Relaxed structures from a DFT study of these cases:
- a 2-atom Au cluster on Pt(111)
- a single Au adatom on Pt(111)
- a 3-atom Au cluster on Pt(111)
- a 4-atom Au cluster on Pt(111)
- a 5-atom Au cluster on Pt(111)
- a 6-atom Au cluster on Pt(111)

They can include metastable forms and reference structures, such as a clean host or a free molecule. Learned potentials proposed many of the starting structures, and made any amorphous part.

A slab (AuPt64), relaxed in r2SCAN+rVV10 with the first 32 atoms held:
65
Lattice="11.1036 0 0 5.5518 9.616 0 0 0 25.3" pbc="T T F"
Pt 1.388 0.801 2
Pt 4.164 0.801 2
Pt 6.94 0.801 2
Pt 9.716 0.801 2
Pt 2.776 3.205 2
Pt 5.552 3.205 2
Pt 8.328 3.205 2
Pt 11.104 3.205 2
Pt 4.164 5.609 2
Pt 6.94 5.609 2
Pt 9.716 5.609 2
Pt 12.492 5.609 2
Pt 5.552 8.013 2
Pt 8.328 8.013 2
Pt 11.104 8.013 2
Pt 13.879 8.013 2
Pt 2.776 1.603 4.266
Pt 5.552 1.603 4.266
Pt 8.328 1.603 4.266
Pt 11.104 1.603 4.266
Pt 4.164 4.007 4.266
Pt 6.94 4.007 4.266
Pt 9.716 4.007 4.266
Pt 12.492 4.007 4.266
Pt 5.552 6.411 4.266
Pt 8.328 6.411 4.266
Pt 11.104 6.411 4.266
Pt 13.879 6.411 4.266
Pt 6.94 8.815 4.266
Pt 9.716 8.815 4.266
Pt 12.492 8.815 4.266
Pt 15.267 8.815 4.266
Pt 0.012 0.007 6.523
Pt 2.78 0.006 6.516
Pt 5.548 0.008 6.523
Pt 1.394 2.405 6.516
Pt 4.165 2.405 6.516
Pt 6.945 2.405 6.508
Pt 9.719 2.405 6.508
Pt 2.78 4.802 6.524
Pt 5.554 4.813 6.508
Pt 8.332 4.811 6.507
Pt 11.11 4.813 6.508
Pt 6.942 7.216 6.508
Pt 9.723 7.216 6.508
Pt 12.499 7.217 6.505
Pt 15.268 7.217 6.505
Pt 13.884 9.615 6.505
Pt 1.314 0.76 8.779
Pt 4.251 0.758 8.778
Pt 6.977 0.804 8.799
Pt 9.691 0.804 8.799
Pt 5.572 3.218 8.783
Pt 8.333 3.217 8.797
Pt 11.095 3.218 8.783
Pt 2.781 3.304 8.778
Pt 4.184 5.642 8.799
Pt 6.951 5.61 8.797
Pt 9.715 5.61 8.796
Pt 12.484 5.643 8.799
Pt 5.54 7.992 8.799
Pt 8.334 8.001 8.783
Pt 11.128 7.991 8.798
Pt 13.886 8.018 8.807
Au 2.783 1.607 10.819

A slab (AuPt64), relaxed in RPBE with the first 32 atoms held:
65
Lattice="11.2939 0 0 5.6469 9.7808 0 0 0 25.7336" pbc="T T F"
Pt 1.412 0.815 2.034
Pt 4.235 0.815 2.034
Pt 7.059 0.815 2.034
Pt 9.883 0.815 2.034
Pt 2.824 3.26 2.034
Pt 5.647 3.26 2.034
Pt 8.471 3.26 2.034
Pt 11.294 3.26 2.034
Pt 4.235 5.705 2.034
Pt 7.059 5.705 2.034
Pt 9.883 5.705 2.034
Pt 12.706 5.705 2.034
Pt 5.647 8.15 2.034
Pt 8.471 8.15 2.034
Pt 11.294 8.15 2.034
Pt 14.117 8.15 2.034
Pt 2.824 1.631 4.339
Pt 5.647 1.631 4.339
Pt 8.471 1.631 4.339
Pt 11.294 1.631 4.339
Pt 4.235 4.076 4.339
Pt 7.059 4.076 4.339
Pt 9.883 4.076 4.339
Pt 12.706 4.076 4.339
Pt 5.647 6.521 4.339
Pt 8.471 6.521 4.339
Pt 11.294 6.521 4.339
Pt 14.117 6.521 4.339
Pt 7.059 8.966 4.339
Pt 9.883 8.966 4.339
Pt 12.706 8.966 4.339
Pt 15.529 8.966 4.339
Pt 0.013 0.008 6.631
Pt 2.823 0.006 6.625
Pt 5.634 0.008 6.632
Pt 1.416 2.443 6.625
Pt 4.231 2.443 6.625
Pt 7.058 2.443 6.612
Pt 9.882 2.443 6.612
Pt 2.823 4.876 6.632
Pt 5.644 4.892 6.612
Pt 8.47 4.891 6.611
Pt 11.296 4.892 6.612
Pt 7.056 7.338 6.612
Pt 9.884 7.338 6.612
Pt 12.709 7.338 6.609
Pt 15.525 7.338 6.609
Pt 14.117 9.777 6.609
Pt 1.338 0.773 8.933
Pt 4.308 0.774 8.934
Pt 7.087 0.814 8.934
Pt 9.854 0.814 8.933
Pt 2.824 3.345 8.934
Pt 5.666 3.272 8.919
Pt 8.471 3.267 8.932
Pt 11.277 3.272 8.918
Pt 4.248 5.732 8.933
Pt 7.064 5.704 8.932
Pt 9.878 5.704 8.932
Pt 12.694 5.732 8.933
Pt 5.631 8.128 8.933
Pt 8.471 8.131 8.918
Pt 11.31 8.129 8.933
Pt 14.117 8.152 8.941
Au 2.823 1.63 11.047

A slab (AuPt64), relaxed in PBEsol with the first 32 atoms held:
65
Lattice="11.0829 0 0 5.5415 9.5981 0 0 0 25.2529" pbc="T T F"
Pt 1.386 0.799 1.996
Pt 4.156 0.799 1.996
Pt 6.927 0.799 1.996
Pt 9.698 0.799 1.996
Pt 2.771 3.199 1.996
Pt 5.542 3.199 1.996
Pt 8.312 3.199 1.996
Pt 11.083 3.199 1.996
Pt 4.156 5.599 1.996
Pt 6.927 5.599 1.996
Pt 9.698 5.599 1.996
Pt 12.469 5.599 1.996
Pt 5.542 7.998 1.996
Pt 8.312 7.998 1.996
Pt 11.083 7.998 1.996
Pt 13.853 7.998 1.996
Pt 2.771 1.6 4.258
Pt 5.542 1.6 4.258
Pt 8.312 1.6 4.258
Pt 11.083 1.6 4.258
Pt 4.156 4 4.258
Pt 6.927 4 4.258
Pt 9.698 4 4.258
Pt 12.469 4 4.258
Pt 5.542 6.399 4.258
Pt 8.312 6.399 4.258
Pt 11.083 6.399 4.258
Pt 13.853 6.399 4.258
Pt 6.927 8.799 4.258
Pt 9.698 8.799 4.258
Pt 12.469 8.799 4.258
Pt 15.239 8.799 4.258
Pt 0.007 0.004 6.506
Pt 2.771 0.005 6.502
Pt 5.536 0.004 6.506
Pt 1.389 2.399 6.502
Pt 4.153 2.399 6.502
Pt 6.927 2.399 6.493
Pt 9.698 2.399 6.492
Pt 2.771 4.793 6.506
Pt 5.541 4.801 6.493
Pt 8.313 4.8 6.491
Pt 11.085 4.801 6.493
Pt 6.926 7.2 6.492
Pt 9.7 7.2 6.493
Pt 12.472 7.201 6.489
Pt 15.236 7.201 6.489
Pt 13.854 9.596 6.489
Pt 1.313 0.759 8.758
Pt 4.23 0.759 8.759
Pt 6.955 0.8 8.767
Pt 9.672 0.8 8.766
Pt 5.557 3.209 8.757
Pt 8.314 3.207 8.765
Pt 11.07 3.209 8.756
Pt 2.772 3.285 8.759
Pt 4.17 5.625 8.767
Pt 6.933 5.598 8.765
Pt 9.694 5.598 8.765
Pt 12.458 5.625 8.766
Pt 5.528 7.977 8.766
Pt 8.314 7.984 8.756
Pt 11.1 7.978 8.766
Pt 13.855 8 8.772
Au 2.772 1.601 10.799

A slab (Au2Pt64), relaxed in r2SCAN+rVV10 with the first 32 atoms held:
66
Lattice="11.1036 0 0 5.5518 9.616 0 0 0 25.3" pbc="T T F"
Pt 1.388 0.801 2
Pt 4.164 0.801 2
Pt 6.94 0.801 2
Pt 9.716 0.801 2
Pt 2.776 3.205 2
Pt 5.552 3.205 2
Pt 8.328 3.205 2
Pt 11.104 3.205 2
Pt 4.164 5.609 2
Pt 6.94 5.609 2
Pt 9.716 5.609 2
Pt 12.492 5.609 2
Pt 5.552 8.013 2
Pt 8.328 8.013 2
Pt 11.104 8.013 2
Pt 13.879 8.013 2
Pt 2.776 1.603 4.266
Pt 5.552 1.603 4.266
Pt 8.328 1.603 4.266
Pt 11.104 1.603 4.266
Pt 4.164 4.007 4.266
Pt 6.94 4.007 4.266
Pt 9.716 4.007 4.266
Pt 12.492 4.007 4.266
Pt 5.552 6.411 4.266
Pt 8.328 6.411 4.266
Pt 11.104 6.411 4.266
Pt 13.879 6.411 4.266
Pt 6.94 8.815 4.266
Pt 9.716 8.815 4.266
Pt 12.492 8.815 4.266
Pt 15.267 8.815 4.266
Pt 0.006 0.003 6.51
Pt 2.784 0.003 6.507
Pt 5.566 0.008 6.502
Pt 1.391 2.41 6.517
Pt 4.169 2.408 6.518
Pt 6.954 2.402 6.501
Pt 9.728 2.407 6.518
Pt 2.786 4.809 6.514
Pt 5.557 4.812 6.519
Pt 8.333 4.802 6.503
Pt 11.112 4.807 6.519
Pt 4.166 7.216 6.518
Pt 6.947 7.213 6.508
Pt 9.723 7.214 6.508
Pt 12.502 7.214 6.519
Pt 13.889 9.613 6.518
Pt 12.431 5.656 8.725
Pt 1.409 0.789 8.794
Pt 4.196 0.775 8.801
Pt 6.954 0.821 8.808
Pt 9.731 0.804 8.806
Pt 2.869 3.143 8.77
Pt 5.613 3.183 8.799
Pt 8.329 3.204 8.809
Pt 11.05 3.157 8.807
Pt 4.273 5.578 8.771
Pt 6.989 5.615 8.803
Pt 9.689 5.618 8.792
Pt 5.583 8.02 8.794
Pt 8.338 8.021 8.802
Pt 11.095 8.051 8.792
Pt 13.905 8.1 8.807
Au 12.56 3.997 10.868
Au 13.933 6.376 10.87

A slab (Au2Pt64), relaxed in r2SCAN+rVV10 with the first 32 atoms held:
66
Lattice="11.1036 0 0 5.5518 9.616 0 0 0 25.3" pbc="T T F"
Pt 1.388 0.801 2
Pt 4.164 0.801 2
Pt 6.94 0.801 2
Pt 9.716 0.801 2
Pt 2.776 3.205 2
Pt 5.552 3.205 2
Pt 8.328 3.205 2
Pt 11.104 3.205 2
Pt 4.164 5.609 2
Pt 6.94 5.609 2
Pt 9.716 5.609 2
Pt 12.492 5.609 2
Pt 5.552 8.013 2
Pt 8.328 8.013 2
Pt 11.104 8.013 2
Pt 13.879 8.013 2
Pt 2.776 1.603 4.266
Pt 5.552 1.603 4.266
Pt 8.328 1.603 4.266
Pt 11.104 1.603 4.266
Pt 4.164 4.007 4.266
Pt 6.94 4.007 4.266
Pt 9.716 4.007 4.266
Pt 12.492 4.007 4.266
Pt 5.552 6.411 4.266
Pt 8.328 6.411 4.266
Pt 11.104 6.411 4.266
Pt 13.879 6.411 4.266
Pt 6.94 8.815 4.266
Pt 9.716 8.815 4.266
Pt 12.492 8.815 4.266
Pt 15.267 8.815 4.266
Pt 5.561 0.006 6.518
Pt 8.327 0.002 6.514
Pt 11.098 0.006 6.518
Pt 1.391 2.403 6.508
Pt 4.164 2.403 6.509
Pt 6.94 2.404 6.514
Pt 9.716 2.405 6.512
Pt 2.777 4.81 6.506
Pt 5.555 4.812 6.508
Pt 8.329 4.802 6.518
Pt 11.103 4.812 6.508
Pt 4.168 7.215 6.508
Pt 6.945 7.216 6.503
Pt 9.714 7.216 6.504
Pt 12.49 7.214 6.509
Pt 8.33 9.614 6.504
Pt 1.409 0.801 8.794
Pt 4.14 0.8 8.794
Pt 6.885 0.772 8.788
Pt 9.77 0.766 8.78
Pt 2.772 3.211 8.793
Pt 5.535 3.212 8.785
Pt 11.113 3.213 8.783
Pt 8.322 3.272 8.781
Pt 4.155 5.606 8.792
Pt 6.926 5.631 8.792
Pt 9.723 5.63 8.794
Pt 12.493 5.607 8.793
Pt 5.562 7.993 8.792
Pt 8.326 8.014 8.798
Pt 11.089 7.997 8.794
Pt 13.875 7.999 8.785
Au 8.337 1.607 10.861
Au 8.513 1.686 13.346

A slab (Au2Pt64), relaxed in RPBE with the first 32 atoms held:
66
Lattice="11.2939 0 0 5.6469 9.7808 0 0 0 25.7336" pbc="T T F"
Pt 1.412 0.815 2.034
Pt 4.235 0.815 2.034
Pt 7.059 0.815 2.034
Pt 9.883 0.815 2.034
Pt 2.824 3.26 2.034
Pt 5.647 3.26 2.034
Pt 8.471 3.26 2.034
Pt 11.294 3.26 2.034
Pt 4.235 5.705 2.034
Pt 7.059 5.705 2.034
Pt 9.883 5.705 2.034
Pt 12.706 5.705 2.034
Pt 5.647 8.15 2.034
Pt 8.471 8.15 2.034
Pt 11.294 8.15 2.034
Pt 14.117 8.15 2.034
Pt 2.824 1.631 4.339
Pt 5.647 1.631 4.339
Pt 8.471 1.631 4.339
Pt 11.294 1.631 4.339
Pt 4.235 4.076 4.339
Pt 7.059 4.076 4.339
Pt 9.883 4.076 4.339
Pt 12.706 4.076 4.339
Pt 5.647 6.521 4.339
Pt 8.471 6.521 4.339
Pt 11.294 6.521 4.339
Pt 14.117 6.521 4.339
Pt 7.059 8.966 4.339
Pt 9.883 8.966 4.339
Pt 12.706 8.966 4.339
Pt 15.529 8.966 4.339
Pt 0.002 0.002 6.613
Pt 2.828 0.001 6.612
Pt 5.657 0.005 6.606
Pt 4.233 2.45 6.627
Pt 7.069 2.442 6.606
Pt 9.895 2.449 6.625
Pt 12.706 2.451 6.626
Pt 2.829 4.89 6.628
Pt 5.644 4.895 6.627
Pt 8.473 4.883 6.606
Pt 11.305 4.889 6.633
Pt 7.062 7.335 6.612
Pt 9.887 7.336 6.612
Pt 12.715 7.33 6.633
Pt 15.527 7.337 6.626
Pt 14.123 9.772 6.625
Pt 1.426 0.797 8.931
Pt 4.26 0.787 8.939
Pt 7.066 0.831 8.945
Pt 9.891 0.816 8.942
Pt 2.906 3.195 8.926
Pt 5.7 3.236 8.935
Pt 8.466 3.256 8.946
Pt 4.338 5.675 8.926
Pt 7.101 5.707 8.94
Pt 9.848 5.712 8.927
Pt 12.641 5.748 8.897
Pt 5.675 8.156 8.931
Pt 8.475 8.154 8.941
Pt 11.276 8.186 8.927
Pt 11.238 3.211 8.96
Pt 14.137 8.232 8.961
Au 12.767 4.05 11.094
Au 14.176 6.49 11.095

A slab (Au2Pt64), relaxed in PBEsol with the first 32 atoms held:
66
Lattice="11.0829 0 0 5.5415 9.5981 0 0 0 25.2529" pbc="T T F"
Pt 1.386 0.799 1.996
Pt 4.156 0.799 1.996
Pt 6.927 0.799 1.996
Pt 9.698 0.799 1.996
Pt 2.771 3.199 1.996
Pt 5.542 3.199 1.996
Pt 8.312 3.199 1.996
Pt 11.083 3.199 1.996
Pt 4.156 5.599 1.996
Pt 6.927 5.599 1.996
Pt 9.698 5.599 1.996
Pt 12.469 5.599 1.996
Pt 5.542 7.998 1.996
Pt 8.312 7.998 1.996
Pt 11.083 7.998 1.996
Pt 13.853 7.998 1.996
Pt 2.771 1.6 4.258
Pt 5.542 1.6 4.258
Pt 8.312 1.6 4.258
Pt 11.083 1.6 4.258
Pt 4.156 4 4.258
Pt 6.927 4 4.258
Pt 9.698 4 4.258
Pt 12.469 4 4.258
Pt 5.542 6.399 4.258
Pt 8.312 6.399 4.258
Pt 11.083 6.399 4.258
Pt 13.853 6.399 4.258
Pt 6.927 8.799 4.258
Pt 9.698 8.799 4.258
Pt 12.469 8.799 4.258
Pt 15.239 8.799 4.258
Pt 0.002 0 6.495
Pt 2.774 0.001 6.492
Pt 5.549 0.004 6.487
Pt 4.157 2.401 6.502
Pt 6.936 2.396 6.486
Pt 9.706 2.4 6.502
Pt 12.468 2.403 6.505
Pt 2.776 4.798 6.502
Pt 5.542 4.801 6.502
Pt 8.314 4.793 6.487
Pt 11.087 4.795 6.505
Pt 6.929 7.198 6.492
Pt 9.7 7.199 6.493
Pt 12.475 7.2 6.505
Pt 15.237 7.2 6.504
Pt 13.859 9.593 6.503
Pt 12.403 5.641 8.712
Pt 1.397 0.785 8.768
Pt 4.177 0.774 8.771
Pt 6.932 0.813 8.775
Pt 9.705 0.799 8.774
Pt 2.849 3.139 8.753
Pt 5.589 3.176 8.767
Pt 8.307 3.194 8.775
Pt 11.029 3.153 8.788
Pt 4.251 5.568 8.753
Pt 6.964 5.6 8.771
Pt 9.665 5.604 8.764
Pt 5.564 8.002 8.768
Pt 8.315 8.001 8.771
Pt 11.066 8.03 8.764
Pt 13.87 8.073 8.788
Au 12.532 3.993 10.849
Au 13.895 6.353 10.85

A slab (Au2Pt64), relaxed in RPBE with the first 32 atoms held:
66
Lattice="11.2939 0 0 5.6469 9.7808 0 0 0 25.7336" pbc="T T F"
Pt 1.412 0.815 2.034
Pt 4.235 0.815 2.034
Pt 7.059 0.815 2.034
Pt 9.883 0.815 2.034
Pt 2.824 3.26 2.034
Pt 5.647 3.26 2.034
Pt 8.471 3.26 2.034
Pt 11.294 3.26 2.034
Pt 4.235 5.705 2.034
Pt 7.059 5.705 2.034
Pt 9.883 5.705 2.034
Pt 12.706 5.705 2.034
Pt 5.647 8.15 2.034
Pt 8.471 8.15 2.034
Pt 11.294 8.15 2.034
Pt 14.117 8.15 2.034
Pt 2.824 1.631 4.339
Pt 5.647 1.631 4.339
Pt 8.471 1.631 4.339
Pt 11.294 1.631 4.339
Pt 4.235 4.076 4.339
Pt 7.059 4.076 4.339
Pt 9.883 4.076 4.339
Pt 12.706 4.076 4.339
Pt 5.647 6.521 4.339
Pt 8.471 6.521 4.339
Pt 11.294 6.521 4.339
Pt 14.117 6.521 4.339
Pt 7.059 8.966 4.339
Pt 9.883 8.966 4.339
Pt 12.706 8.966 4.339
Pt 15.529 8.966 4.339
Pt 5.661 0.009 6.631
Pt 8.47 0.004 6.625
Pt 11.28 0.008 6.63
Pt 1.412 2.443 6.613
Pt 4.235 2.443 6.613
Pt 7.061 2.444 6.625
Pt 9.879 2.444 6.624
Pt 2.823 4.891 6.612
Pt 5.649 4.893 6.613
Pt 8.47 4.875 6.63
Pt 11.291 4.893 6.613
Pt 4.238 7.337 6.613
Pt 7.062 7.338 6.61
Pt 9.879 7.338 6.61
Pt 12.703 7.338 6.613
Pt 8.47 9.778 6.61
Pt 1.432 0.815 8.932
Pt 4.219 0.815 8.933
Pt 9.927 0.791 8.949
Pt 2.826 3.266 8.933
Pt 5.634 3.271 8.923
Pt 8.472 3.311 8.949
Pt 11.311 3.271 8.922
Pt 4.233 5.705 8.934
Pt 7.052 5.724 8.933
Pt 9.892 5.724 8.932
Pt 12.711 5.705 8.933
Pt 5.66 8.136 8.933
Pt 11.285 8.138 8.933
Pt 14.12 8.135 8.923
Pt 8.472 8.152 8.938
Pt 7.019 0.793 8.951
Au 8.48 1.634 11.115
Au 8.492 1.611 13.672

A slab (Au2Pt64), relaxed in PBEsol with the first 32 atoms held:
66
Lattice="11.0829 0 0 5.5415 9.5981 0 0 0 25.2529" pbc="T T F"
Pt 1.386 0.799 1.996
Pt 4.156 0.799 1.996
Pt 6.927 0.799 1.996
Pt 9.698 0.799 1.996
Pt 2.771 3.199 1.996
Pt 5.542 3.199 1.996
Pt 8.312 3.199 1.996
Pt 11.083 3.199 1.996
Pt 4.156 5.599 1.996
Pt 6.927 5.599 1.996
Pt 9.698 5.599 1.996
Pt 12.469 5.599 1.996
Pt 5.542 7.998 1.996
Pt 8.312 7.998 1.996
Pt 11.083 7.998 1.996
Pt 13.853 7.998 1.996
Pt 2.771 1.6 4.258
Pt 5.542 1.6 4.258
Pt 8.312 1.6 4.258
Pt 11.083 1.6 4.258
Pt 4.156 4 4.258
Pt 6.927 4 4.258
Pt 9.698 4 4.258
Pt 12.469 4 4.258
Pt 5.542 6.399 4.258
Pt 8.312 6.399 4.258
Pt 11.083 6.399 4.258
Pt 13.853 6.399 4.258
Pt 6.927 8.799 4.258
Pt 9.698 8.799 4.258
Pt 12.469 8.799 4.258
Pt 15.239 8.799 4.258
Pt 5.55 0.005 6.505
Pt 8.312 0.002 6.503
Pt 11.074 0.005 6.504
Pt 1.385 2.398 6.494
Pt 4.155 2.398 6.493
Pt 6.928 2.399 6.503
Pt 9.696 2.399 6.502
Pt 2.77 4.799 6.492
Pt 5.542 4.801 6.494
Pt 8.311 4.79 6.504
Pt 11.081 4.801 6.494
Pt 4.157 7.199 6.494
Pt 6.929 7.2 6.489
Pt 9.695 7.201 6.489
Pt 12.466 7.2 6.494
Pt 8.312 9.596 6.489
Pt 1.405 0.8 8.764
Pt 4.139 0.8 8.765
Pt 6.881 0.774 8.774
Pt 9.748 0.771 8.77
Pt 2.771 3.205 8.765
Pt 5.53 3.208 8.76
Pt 11.096 3.208 8.761
Pt 8.312 3.258 8.771
Pt 4.152 5.598 8.766
Pt 6.918 5.618 8.765
Pt 9.707 5.617 8.764
Pt 12.473 5.598 8.765
Pt 5.553 7.983 8.765
Pt 8.313 8 8.768
Pt 11.074 7.985 8.765
Pt 13.854 7.985 8.76
Au 8.323 1.605 10.853
Au 8.417 1.643 13.34

A slab (Au3Pt64), relaxed in r2SCAN+rVV10 with the first 32 atoms held:
67
Lattice="11.1036 0 0 5.5518 9.616 0 0 0 25.3" pbc="T T F"
Pt 1.388 0.801 2
Pt 4.164 0.801 2
Pt 6.94 0.801 2
Pt 9.716 0.801 2
Pt 2.776 3.205 2
Pt 5.552 3.205 2
Pt 8.328 3.205 2
Pt 11.104 3.205 2
Pt 4.164 5.609 2
Pt 6.94 5.609 2
Pt 9.716 5.609 2
Pt 12.492 5.609 2
Pt 5.552 8.013 2
Pt 8.328 8.013 2
Pt 11.104 8.013 2
Pt 13.879 8.013 2
Pt 2.776 1.603 4.266
Pt 5.552 1.603 4.266
Pt 8.328 1.603 4.266
Pt 11.104 1.603 4.266
Pt 4.164 4.007 4.266
Pt 6.94 4.007 4.266
Pt 9.716 4.007 4.266
Pt 12.492 4.007 4.266
Pt 5.552 6.411 4.266
Pt 8.328 6.411 4.266
Pt 11.104 6.411 4.266
Pt 13.879 6.411 4.266
Pt 6.94 8.815 4.266
Pt 9.716 8.815 4.266
Pt 12.492 8.815 4.266
Pt 15.267 8.815 4.266
Pt 2.78 0.003 6.511
Pt 5.558 0.004 6.51
Pt 8.337 0.01 6.521
Pt 11.104 0.009 6.521
Pt 4.169 2.409 6.51
Pt 6.951 2.411 6.507
Pt 9.72 2.408 6.516
Pt 12.49 2.411 6.507
Pt 5.564 4.812 6.521
Pt 8.333 4.811 6.516
Pt 11.107 4.811 6.516
Pt 13.877 4.812 6.522
Pt 4.168 7.215 6.511
Pt 6.948 7.208 6.522
Pt 9.721 7.208 6.507
Pt 12.493 7.209 6.522
Pt 4.173 5.516 8.731
Pt 5.644 8.068 8.729
Pt 13.802 8.069 8.731
Pt 1.421 0.836 8.806
Pt 4.17 0.806 8.809
Pt 6.92 0.836 8.806
Pt 9.723 0.898 8.829
Pt 2.771 3.174 8.805
Pt 5.572 3.172 8.805
Pt 8.34 3.213 8.814
Pt 11.108 3.214 8.815
Pt 7.026 5.569 8.829
Pt 9.724 5.61 8.815
Pt 12.422 5.57 8.828
Pt 8.374 8.026 8.806
Pt 11.073 8.026 8.805
Au 5.569 6.414 10.912
Au 13.882 6.413 10.909
Au 15.278 8.829 10.912

A slab (Au3Pt64), relaxed in r2SCAN+rVV10 with the first 32 atoms held:
67
Lattice="11.1036 0 0 5.5518 9.616 0 0 0 25.3" pbc="T T F"
Pt 1.388 0.801 2
Pt 4.164 0.801 2
Pt 6.94 0.801 2
Pt 9.716 0.801 2
Pt 2.776 3.205 2
Pt 5.552 3.205 2
Pt 8.328 3.205 2
Pt 11.104 3.205 2
Pt 4.164 5.609 2
Pt 6.94 5.609 2
Pt 9.716 5.609 2
Pt 12.492 5.609 2
Pt 5.552 8.013 2
Pt 8.328 8.013 2
Pt 11.104 8.013 2
Pt 13.879 8.013 2
Pt 2.776 1.603 4.266
Pt 5.552 1.603 4.266
Pt 8.328 1.603 4.266
Pt 11.104 1.603 4.266
Pt 4.164 4.007 4.266
Pt 6.94 4.007 4.266
Pt 9.716 4.007 4.266
Pt 12.492 4.007 4.266
Pt 5.552 6.411 4.266
Pt 8.328 6.411 4.266
Pt 11.104 6.411 4.266
Pt 13.879 6.411 4.266
Pt 6.94 8.815 4.266
Pt 9.716 8.815 4.266
Pt 12.492 8.815 4.266
Pt 15.267 8.815 4.266
Pt 2.784 0.001 6.518
Pt 5.562 0.002 6.512
Pt 8.336 0.003 6.517
Pt 1.402 2.409 6.503
Pt 4.18 2.413 6.513
Pt 6.945 2.406 6.519
Pt 9.725 2.404 6.509
Pt 2.796 4.81 6.502
Pt 5.572 4.802 6.538
Pt 8.333 4.812 6.519
Pt 11.111 4.809 6.516
Pt 4.177 7.203 6.502
Pt 6.945 7.202 6.513
Pt 9.724 7.212 6.512
Pt 12.503 7.212 6.516
Pt 5.56 9.61 6.504
Pt 4.115 0.844 8.738
Pt 8.274 8.05 8.737
Pt 1.356 0.831 8.801
Pt 7.051 0.764 8.774
Pt 9.762 0.8 8.81
Pt 2.78 3.232 8.803
Pt 8.361 3.196 8.794
Pt 11.138 3.183 8.809
Pt 5.568 3.255 8.827
Pt 9.812 5.546 8.773
Pt 4.17 5.618 8.818
Pt 6.913 5.584 8.827
Pt 12.553 5.581 8.805
Pt 5.541 8.014 8.803
Pt 11.208 7.963 8.767
Pt 13.944 7.991 8.806
Au 5.604 1.508 10.895
Au 8.444 6.432 10.894
Au 9.809 8.773 10.938

A slab (Au3Pt64), relaxed in r2SCAN+rVV10 with the first 32 atoms held:
67
Lattice="11.1036 0 0 5.5518 9.616 0 0 0 25.3" pbc="T T F"
Pt 1.388 0.801 2
Pt 4.164 0.801 2
Pt 6.94 0.801 2
Pt 9.716 0.801 2
Pt 2.776 3.205 2
Pt 5.552 3.205 2
Pt 8.328 3.205 2
Pt 11.104 3.205 2
Pt 4.164 5.609 2
Pt 6.94 5.609 2
Pt 9.716 5.609 2
Pt 12.492 5.609 2
Pt 5.552 8.013 2
Pt 8.328 8.013 2
Pt 11.104 8.013 2
Pt 13.879 8.013 2
Pt 2.776 1.603 4.266
Pt 5.552 1.603 4.266
Pt 8.328 1.603 4.266
Pt 11.104 1.603 4.266
Pt 4.164 4.007 4.266
Pt 6.94 4.007 4.266
Pt 9.716 4.007 4.266
Pt 12.492 4.007 4.266
Pt 5.552 6.411 4.266
Pt 8.328 6.411 4.266
Pt 11.104 6.411 4.266
Pt 13.879 6.411 4.266
Pt 6.94 8.815 4.266
Pt 9.716 8.815 4.266
Pt 12.492 8.815 4.266
Pt 15.267 8.815 4.266
Pt 2.764 0.011 6.521
Pt 5.551 0.011 6.521
Pt 8.316 0.006 6.518
Pt 11.102 0.006 6.518
Pt 4.158 2.407 6.513
Pt 6.931 2.401 6.519
Pt 9.709 2.412 6.513
Pt 12.488 2.402 6.519
Pt 5.548 4.813 6.508
Pt 8.323 4.808 6.516
Pt 11.099 4.809 6.516
Pt 13.873 4.813 6.508
Pt 6.943 7.218 6.504
Pt 9.711 7.227 6.501
Pt 12.479 7.218 6.504
Pt 15.262 7.218 6.51
Pt 9.702 0.732 8.727
Pt 1.442 0.787 8.821
Pt 4.148 0.805 8.803
Pt 6.856 0.787 8.823
Pt 2.772 3.226 8.799
Pt 5.524 3.225 8.8
Pt 8.293 3.292 8.773
Pt 11.107 3.293 8.772
Pt 4.148 5.612 8.801
Pt 6.909 5.641 8.799
Pt 12.491 5.641 8.8
Pt 9.7 5.657 8.796
Pt 5.551 7.988 8.794
Pt 8.323 8.012 8.803
Pt 11.078 8.013 8.803
Pt 13.85 7.989 8.794
Au 8.267 1.628 10.893
Au 11.14 1.63 10.893
Au 9.705 1.969 13.036

A slab (Au3Pt64), relaxed in RPBE with the first 32 atoms held:
67
Lattice="11.2939 0 0 5.6469 9.7808 0 0 0 25.7336" pbc="T T F"
Pt 1.412 0.815 2.034
Pt 4.235 0.815 2.034
Pt 7.059 0.815 2.034
Pt 9.883 0.815 2.034
Pt 2.824 3.26 2.034
Pt 5.647 3.26 2.034
Pt 8.471 3.26 2.034
Pt 11.294 3.26 2.034
Pt 4.235 5.705 2.034
Pt 7.059 5.705 2.034
Pt 9.883 5.705 2.034
Pt 12.706 5.705 2.034
Pt 5.647 8.15 2.034
Pt 8.471 8.15 2.034
Pt 11.294 8.15 2.034
Pt 14.117 8.15 2.034
Pt 2.824 1.631 4.339
Pt 5.647 1.631 4.339
Pt 8.471 1.631 4.339
Pt 11.294 1.631 4.339
Pt 4.235 4.076 4.339
Pt 7.059 4.076 4.339
Pt 9.883 4.076 4.339
Pt 12.706 4.076 4.339
Pt 5.647 6.521 4.339
Pt 8.471 6.521 4.339
Pt 11.294 6.521 4.339
Pt 14.117 6.521 4.339
Pt 7.059 8.966 4.339
Pt 9.883 8.966 4.339
Pt 12.706 8.966 4.339
Pt 15.529 8.966 4.339
Pt 2.823 0 6.611
Pt 5.65 0 6.611
Pt 8.478 0.001 6.632
Pt 11.289 0.001 6.632
Pt 4.236 2.448 6.611
Pt 9.884 2.442 6.621
Pt 7.067 2.451 6.608
Pt 12.7 2.45 6.608
Pt 5.651 4.897 6.632
Pt 8.468 4.894 6.621
Pt 11.299 4.894 6.621
Pt 14.116 4.897 6.632
Pt 4.237 7.337 6.625
Pt 7.057 7.332 6.632
Pt 9.883 7.329 6.608
Pt 12.71 7.332 6.632
Pt 1.444 0.848 8.935
Pt 4.239 0.818 8.943
Pt 7.034 0.849 8.935
Pt 2.814 3.223 8.935
Pt 5.663 3.223 8.935
Pt 8.479 3.266 8.945
Pt 11.293 3.265 8.945
Pt 4.238 5.609 8.894
Pt 9.885 5.703 8.945
Pt 5.735 8.202 8.894
Pt 8.515 8.163 8.935
Pt 11.256 8.163 8.935
Pt 14.035 8.203 8.894
Pt 9.886 0.905 8.976
Pt 7.138 5.665 8.976
Pt 12.632 5.664 8.976
Au 5.669 6.513 11.13
Au 14.102 6.513 11.129
Au 15.533 8.99 11.13
